Relaxed surfaces of Tb2GaTc3 (P63/mmc)

Miller indices refer to the conventional cell with roughly a = 5.3 Å, c = 18.1 Å. A slab's termination, or an adsorbate's site, needn't be the most stable one. Unless it was free, the lattice is the bulk crystal's, which may come from another functional.

A (0001) slab (8 Ga, 16 Tb and 24 Tc atoms), relaxed in RPBE with the first 30 atoms held:
48
Lattice="5.3602 0 0 0 9.2842 0 0 0 33.6965" pbc="T T F"
Tb 0 0 11.645
Tb 2.68 4.642 11.645
Ga 0 3.095 12.28
Ga 2.68 7.737 12.28
Tb 2.68 1.547 12.898
Tb 0 6.189 12.898
Tc 0 1.508 14.564
Tc 1.374 3.888 14.564
Tc 3.986 3.888 14.564
Tc 2.68 6.15 14.564
Tc 1.306 8.53 14.564
Tc 4.054 8.53 14.564
Tb 2.68 1.547 16.23
Tb 0 6.189 16.23
Ga 0 3.095 16.848
Ga 2.68 7.737 16.848
Tb 0 0 17.483
Tb 2.68 4.642 17.483
Tc 2.68 0 19.143
Tc 1.34 2.321 19.143
Tc 4.02 2.321 19.143
Tc 0 4.642 19.143
Tc 1.34 6.963 19.143
Tc 4.02 6.963 19.143
Tb 0 0 20.803
Tb 2.68 4.642 20.803
Ga 2.68 1.547 21.438
Ga 0 6.189 21.438
Tb 0 3.095 22.057
Tb 2.68 7.737 22.057
Ga 0 6.186 7.78
Tb 2.68 4.627 8.303
Tb 0 0.007 8.352
Tc 2.68 0.025 10.022
Tc 1.366 2.294 10.022
Tc 3.994 2.294 10.022
Tc 0 4.63 9.972
Tc 1.333 6.969 9.983
Tc 4.028 6.969 9.983
Tc 1.314 0.739 23.723
Tc 4.046 0.739 23.723
Tc 2.68 3.141 23.73
Tc 1.355 5.424 23.698
Tc 4.005 5.424 23.698
Tc 0 7.747 23.691
Tb 0 3.119 25.393
Tb 2.68 7.729 25.365
Ga 2.68 1.55 25.899

A (0001) slab with N added as an adsorbate (8 Ga, 1 N, 16 Tb and 24 Tc atoms), relaxed in RPBE with the first 39 atoms held:
49
Lattice="5.3602 0 0 0 9.2842 0 0 0 33.6965" pbc="T T F"
Ga 2.68 1.55 6.547
Tb 0 3.119 7.053
Tb 2.68 7.729 7.081
Tc 1.314 0.739 8.724
Tc 4.046 0.739 8.724
Tc 2.68 3.141 8.717
Tc 1.355 5.424 8.748
Tc 4.005 5.424 8.748
Tc 0 7.747 8.755
Tb 0 3.095 10.39
Tb 2.68 7.737 10.39
Ga 2.68 1.547 11.008
Ga 0 6.189 11.008
Tb 0 0 11.643
Tb 2.68 4.642 11.643
Tc 2.68 0 13.303
Tc 1.34 2.321 13.303
Tc 4.02 2.321 13.303
Tc 0 4.642 13.303
Tc 1.34 6.963 13.303
Tc 4.02 6.963 13.303
Tb 0 0 14.963
Tb 2.68 4.642 14.963
Ga 0 3.095 15.598
Ga 2.68 7.737 15.598
Tb 2.68 1.547 16.217
Tb 0 6.189 16.217
Tc 0 1.508 17.882
Tc 1.374 3.888 17.882
Tc 3.986 3.888 17.882
Tc 2.68 6.15 17.882
Tc 1.306 8.53 17.882
Tc 4.054 8.53 17.882
Tb 2.68 1.547 19.548
Tb 0 6.189 19.548
Ga 0 3.095 20.166
Ga 2.68 7.737 20.166
Tb 0 0 20.802
Tb 2.68 4.642 20.802
Tc 4.007 2.26 22.443
Tc 1.218 2.4 22.367
Tc 2.815 9.25 22.42
Tc 0.002 4.682 22.458
Tc 1.37 6.901 22.481
Tc 4.028 6.955 22.498
N 2.429 1.643 23.752
Tb 0.52 0.107 24.139
Tb 2.695 4.371 24.173
Ga 0.043 6.164 24.686

A (0001) slab with N added as an adsorbate (8 Ga, 1 N, 16 Tb and 24 Tc atoms), relaxed in RPBE with the first 39 atoms held:
49
Lattice="5.3602 0 0 0 9.2842 0 0 0 33.6965" pbc="T T F"
Ga 2.68 1.55 6.547
Tb 0 3.119 7.053
Tb 2.68 7.729 7.081
Tc 1.314 0.739 8.724
Tc 4.046 0.739 8.724
Tc 2.68 3.141 8.717
Tc 1.355 5.424 8.748
Tc 4.005 5.424 8.748
Tc 0 7.747 8.755
Tb 0 3.095 10.39
Tb 2.68 7.737 10.39
Ga 2.68 1.547 11.008
Ga 0 6.189 11.008
Tb 0 0 11.643
Tb 2.68 4.642 11.643
Tc 2.68 0 13.303
Tc 1.34 2.321 13.303
Tc 4.02 2.321 13.303
Tc 0 4.642 13.303
Tc 1.34 6.963 13.303
Tc 4.02 6.963 13.303
Tb 0 0 14.963
Tb 2.68 4.642 14.963
Ga 0 3.095 15.598
Ga 2.68 7.737 15.598
Tb 2.68 1.547 16.217
Tb 0 6.189 16.217
Tc 0 1.508 17.882
Tc 1.374 3.888 17.882
Tc 3.986 3.888 17.882
Tc 2.68 6.15 17.882
Tc 1.306 8.53 17.882
Tc 4.054 8.53 17.882
Tb 2.68 1.547 19.548
Tb 0 6.189 19.548
Ga 0 3.095 20.166
Ga 2.68 7.737 20.166
Tb 0 0 20.802
Tb 2.68 4.642 20.802
Tc 1.287 2.324 22.383
Tc 4.073 2.324 22.383
Tc 0 4.669 22.454
Tc 1.349 6.938 22.493
Tc 4.011 6.938 22.493
Tc 2.68 9.253 22.472
N 2.68 1.71 23.739
Tb 0 0.004 24.101
Tb 2.68 4.296 24.186
Ga 0 6.107 24.682

A (0001) slab (8 Ga, 16 Tb and 24 Tc atoms), relaxed in RPBE with the first 39 atoms held:
48
Lattice="5.3602 0 0 0 9.2842 0 0 0 33.6965" pbc="T T F"
Ga 2.68 1.55 6.547
Tb 0 3.119 7.053
Tb 2.68 7.729 7.081
Tc 1.314 0.739 8.724
Tc 4.046 0.739 8.724
Tc 2.68 3.141 8.717
Tc 1.355 5.424 8.748
Tc 4.005 5.424 8.748
Tc 0 7.747 8.755
Tb 0 3.095 10.39
Tb 2.68 7.737 10.39
Ga 2.68 1.547 11.008
Ga 0 6.189 11.008
Tb 0 0 11.643
Tb 2.68 4.642 11.643
Tc 2.68 0 13.303
Tc 1.34 2.321 13.303
Tc 4.02 2.321 13.303
Tc 0 4.642 13.303
Tc 1.34 6.963 13.303
Tc 4.02 6.963 13.303
Tb 0 0 14.963
Tb 2.68 4.642 14.963
Ga 0 3.095 15.598
Ga 2.68 7.737 15.598
Tb 2.68 1.547 16.217
Tb 0 6.189 16.217
Tc 0 1.508 17.882
Tc 1.374 3.888 17.882
Tc 3.986 3.888 17.882
Tc 2.68 6.15 17.882
Tc 1.306 8.53 17.882
Tc 4.054 8.53 17.882
Tb 2.68 1.547 19.548
Tb 0 6.189 19.548
Ga 0 3.095 20.166
Ga 2.68 7.737 20.166
Tb 0 0 20.802
Tb 2.68 4.642 20.802
Tc 2.68 0.029 22.418
Tc 1.363 2.3 22.42
Tc 3.996 2.301 22.419
Tc 0 4.641 22.468
Tc 1.332 6.97 22.46
Tc 4.025 6.974 22.461
Tb 5.359 0.024 24.088
Tb 2.68 4.628 24.139
Ga 5.358 6.195 24.663

A (0001) slab with O added as an adsorbate (8 Ga, 1 O, 16 Tb and 24 Tc atoms), relaxed in RPBE with the first 39 atoms held:
49
Lattice="5.3602 0 0 0 9.2842 0 0 0 33.6965" pbc="T T F"
Ga 2.68 1.55 6.547
Tb 0 3.119 7.053
Tb 2.68 7.729 7.081
Tc 1.314 0.739 8.724
Tc 4.046 0.739 8.724
Tc 2.68 3.141 8.717
Tc 1.355 5.424 8.748
Tc 4.005 5.424 8.748
Tc 0 7.747 8.755
Tb 0 3.095 10.39
Tb 2.68 7.737 10.39
Ga 2.68 1.547 11.008
Ga 0 6.189 11.008
Tb 0 0 11.643
Tb 2.68 4.642 11.643
Tc 2.68 0 13.303
Tc 1.34 2.321 13.303
Tc 4.02 2.321 13.303
Tc 0 4.642 13.303
Tc 1.34 6.963 13.303
Tc 4.02 6.963 13.303
Tb 0 0 14.963
Tb 2.68 4.642 14.963
Ga 0 3.095 15.598
Ga 2.68 7.737 15.598
Tb 2.68 1.547 16.217
Tb 0 6.189 16.217
Tc 0 1.508 17.882
Tc 1.374 3.888 17.882
Tc 3.986 3.888 17.882
Tc 2.68 6.15 17.882
Tc 1.306 8.53 17.882
Tc 4.054 8.53 17.882
Tb 2.68 1.547 19.548
Tb 0 6.189 19.548
Ga 0 3.095 20.166
Ga 2.68 7.737 20.166
Tb 0 0 20.802
Tb 2.68 4.642 20.802
Tc 1.294 2.342 22.417
Tc 4.066 2.342 22.417
Tc 2.68 9.206 22.437
Tc 0 4.65 22.455
Tc 1.328 6.955 22.467
Tc 4.032 6.955 22.467
O 2.68 1.556 23.769
Tb 2.68 4.622 24.14
Tb 0 9.263 24.083
Ga 0 6.176 24.668

A (0001) slab with O added as an adsorbate (8 Ga, 1 O, 16 Tb and 24 Tc atoms), relaxed in RPBE with the first 39 atoms held:
49
Lattice="5.3602 0 0 0 9.2842 0 0 0 33.6965" pbc="T T F"
Ga 0 6.186 6.53
Tb 0 0.007 7.102
Tb 2.68 4.627 7.053
Tc 0 4.63 8.722
Tc 1.333 6.969 8.733
Tc 4.028 6.969 8.733
Tc 2.68 0.025 8.772
Tc 1.366 2.294 8.772
Tc 3.994 2.294 8.772
Tb 0 0 10.395
Tb 2.68 4.642 10.395
Ga 0 3.095 11.03
Ga 2.68 7.737 11.03
Tb 2.68 1.547 11.648
Tb 0 6.189 11.648
Tc 0 1.508 13.314
Tc 1.374 3.888 13.314
Tc 3.986 3.888 13.314
Tc 2.68 6.15 13.314
Tc 1.306 8.53 13.314
Tc 4.054 8.53 13.314
Tb 2.68 1.547 14.98
Tb 0 6.189 14.98
Ga 0 3.095 15.598
Ga 2.68 7.737 15.598
Tb 0 0 16.233
Tb 2.68 4.642 16.233
Tc 2.68 0 17.893
Tc 1.34 2.321 17.893
Tc 4.02 2.321 17.893
Tc 0 4.642 17.893
Tc 1.34 6.963 17.893
Tc 4.02 6.963 17.893
Tb 0 0 19.553
Tb 2.68 4.642 19.553
Ga 2.68 1.547 20.188
Ga 0 6.189 20.188
Tb 0 3.095 20.807
Tb 2.68 7.737 20.807
Tc 1.459 5.352 22.273
Tc 1.179 0.635 22.448
Tc 2.748 3.108 22.44
Tc 4.063 5.46 22.386
Tc 5.324 7.72 22.392
Tc 3.92 0.793 22.478
Tb 2.274 7.253 24.416
Ga 2.516 1.567 24.593
Tb 0.515 4.13 24.644
O 1.368 5.771 25.585

A (0001) slab with O added as an adsorbate (8 Ga, 1 O, 16 Tb and 24 Tc atoms), relaxed in RPBE with the first 39 atoms held:
49
Lattice="5.3602 0 0 0 9.2842 0 0 0 33.6965" pbc="T T F"
Ga 2.68 1.55 6.547
Tb 0 3.119 7.053
Tb 2.68 7.729 7.081
Tc 1.314 0.739 8.724
Tc 4.046 0.739 8.724
Tc 2.68 3.141 8.717
Tc 1.355 5.424 8.748
Tc 4.005 5.424 8.748
Tc 0 7.747 8.755
Tb 0 3.095 10.39
Tb 2.68 7.737 10.39
Ga 2.68 1.547 11.008
Ga 0 6.189 11.008
Tb 0 0 11.643
Tb 2.68 4.642 11.643
Tc 2.68 0 13.303
Tc 1.34 2.321 13.303
Tc 4.02 2.321 13.303
Tc 0 4.642 13.303
Tc 1.34 6.963 13.303
Tc 4.02 6.963 13.303
Tb 0 0 14.963
Tb 2.68 4.642 14.963
Ga 0 3.095 15.598
Ga 2.68 7.737 15.598
Tb 2.68 1.547 16.217
Tb 0 6.189 16.217
Tc 0 1.508 17.882
Tc 1.374 3.888 17.882
Tc 3.986 3.888 17.882
Tc 2.68 6.15 17.882
Tc 1.306 8.53 17.882
Tc 4.054 8.53 17.882
Tb 2.68 1.547 19.548
Tb 0 6.189 19.548
Ga 0 3.095 20.166
Ga 2.68 7.737 20.166
Tb 0 0 20.802
Tb 2.68 4.642 20.802
Tc 2.78 0.012 22.358
Tc 1.366 6.985 22.443
Tc 3.943 2.231 22.505
Tc 1.164 2.486 22.502
Tc 0.015 4.742 22.468
Tc 4.022 6.991 22.456
O 2.515 2.549 24.052
Tb 0.111 9.274 24.071
Tb 2.691 4.698 24.249
Ga 0.022 6.258 24.663
